Relaxed surfaces of Mn2GeSiCo4 (P4/mmm)

Miller indices refer to the conventional cell with roughly a = 4.0 Å, c = 5.6 Å. A slab's termination, or an adsorbate's site, needn't be the most stable one. Unless it was free, the lattice is the bulk crystal's, which may come from another functional.

A (100) slab (12 Co, 3 Ge, 6 Mn and 3 Si atoms, net moment 32.6 μB), relaxed in r2SCAN with the first 8 atoms held:
24
Lattice="3.9813 0 0 0 5.643 0 0 0 24.2332" pbc="T T F"
Ge 1.991 0 11.121
Co 0 1.446 11.121
Mn 1.991 2.822 11.121
Co 0 4.197 11.121
Mn 0 0 13.112
Co 1.991 1.446 13.112
Si 0 2.822 13.112
Co 1.991 4.197 13.112
Ge 1.991 0 7.128
Mn 1.991 2.822 7.108
Co 0 1.377 7.176
Co 0 4.266 7.176
Mn 0 0 9.146
Co 1.991 1.445 9.136
Si 0 2.822 9.104
Co 1.991 4.198 9.136
Co 0 1.427 15.09
Mn 1.991 2.822 15.097
Co 0 4.216 15.09
Ge 1.991 0 15.154
Si 0 2.822 16.98
Co 1.991 1.516 17.125
Co 1.991 4.127 17.125
Mn 0 0 17.163

A (112) slab (24 Co, 6 Ge, 12 Mn and 6 Si atoms, net moment 65.3 μB), relaxed in r2SCAN:
48
Lattice="5.6304 0 0 0 7.9715 0 0 0 24.2935" pbc="T T F"
Mn 0 0.003 7.117
Co 1.492 1.965 7.14
Co 4.138 1.965 7.14
Mn 0 4.001 7.119
Ge 2.815 4.003 7.143
Co 1.467 6.021 7.191
Co 4.163 6.021 7.191
Si 2.815 0.001 7.299
Ge 0 2.009 9.114
Si 0 5.988 9.119
Mn 2.815 2.009 9.172
Co 1.406 4.023 9.177
Co 4.225 4.023 9.177
Mn 2.815 5.988 9.167
Co 1.387 7.959 9.162
Co 4.243 7.959 9.162
Mn 0 4.001 11.15
Si 2.815 4.002 11.143
Co 1.4 5.971 11.121
Co 4.231 5.971 11.121
Mn 0 0.02 11.172
Ge 2.815 0.019 11.153
Co 1.401 2.035 11.177
Co 4.229 2.035 11.177
Mn 2.815 2.018 13.144
Co 1.414 3.984 13.116
Co 4.216 3.984 13.116
Ge 0 6 13.14
Mn 2.815 5.999 13.121
Co 1.415 0.048 13.173
Co 4.215 0.048 13.173
Si 0 2.017 13.151
Mn 0 0.031 15.126
Co 1.41 1.996 15.117
Co 4.221 1.996 15.117
Mn 0 4.01 15.121
Co 1.428 6.031 15.131
Co 4.202 6.031 15.131
Si 2.815 0.031 15.174
Ge 2.815 4.01 15.179
Si 0 6.018 16.995
Co 1.348 7.97 17.103
Co 4.282 7.97 17.103
Ge 0 2.016 17.151
Mn 2.815 2.018 17.174
Co 1.323 4.054 17.153
Co 4.307 4.054 17.153
Mn 2.815 6.015 17.177

A (001) slab (8 Co, 2 Ge, 4 Mn and 2 Si atoms, net moment 23.6 μB), relaxed in r2SCAN with the first 8 atoms held:
16
Lattice="3.9813 0 0 0 3.9813 0 0 0 24.1205" pbc="T T F"
Co 1.991 0 9.892
Co 0 1.991 9.892
Mn 0 0 11.337
Ge 1.991 1.991 11.337
Co 1.991 0 12.783
Co 0 1.991 12.783
Si 0 0 14.159
Mn 1.991 1.991 14.159
Co 1.991 0 7.001
Co 0 1.991 7.001
Si 0 0 8.54
Mn 1.991 1.991 8.502
Co 1.991 0 15.56
Co 0 1.991 15.56
Ge 1.991 1.991 16.941
Mn 0 0 17.064

A (113) slab (28 Co, 7 Ge, 14 Mn and 7 Si atoms, net moment 79.9 μB), relaxed in r2SCAN with the first 20 atoms held:
56
Lattice="5.6304 0 0 2.8152 10.1573 0 0 0 24.8081" pbc="T T F"
Si 2.815 7.043 10.63
Mn 5.63 7.043 10.63
Co 4.223 8.978 10.992
Co 7.038 8.978 10.992
Mn 2.815 0.794 11.412
Ge 5.63 0.794 11.412
Co 1.408 2.768 11.832
Co 4.223 2.768 11.832
Mn 2.815 4.703 12.194
Si 5.63 4.703 12.194
Co 4.223 6.637 12.556
Co 7.038 6.637 12.556
Mn 2.815 8.611 12.976
Ge 5.63 8.611 12.976
Co 1.408 0.427 13.396
Co 4.223 0.427 13.396
Si 2.815 2.362 13.758
Mn 5.63 2.362 13.758
Co 1.408 4.297 14.12
Co 4.223 4.297 14.12
Co 4.246 9.508 7.215
Co 7.015 9.508 7.215
Mn 2.815 1.518 7.403
Si 5.63 1.436 7.6
Co 1.307 3.451 7.837
Co 4.323 3.451 7.837
Mn 2.815 5.49 8.204
Ge 5.63 5.484 8.268
Co 4.304 7.526 8.597
Co 6.957 7.526 8.597
Mn 2.815 9.373 9.109
Si 5.63 9.417 9.154
Co 1.426 1.16 9.436
Co 4.205 1.16 9.436
Ge 2.815 3.151 9.789
Mn 5.63 3.139 9.852
Co 4.214 5.115 10.243
Co 7.047 5.115 10.243
Mn 5.63 6.273 14.519
Ge 2.815 6.245 14.588
Co 4.198 8.244 14.937
Co 7.063 8.244 14.937
Mn 2.815 0.018 15.305
Si 5.63 0.008 15.337
Co 1.405 1.951 15.694
Co 4.226 1.951 15.694
Ge 5.63 3.912 16.107
Mn 2.815 3.942 16.211
Co 4.333 5.922 16.515
Co 6.928 5.922 16.515
Si 5.63 7.894 16.751
Mn 2.815 7.806 16.949
Co 4.26 9.769 17.241
Co 7 9.769 17.241
Ge 2.815 1.528 17.619
Mn 5.63 1.599 17.691
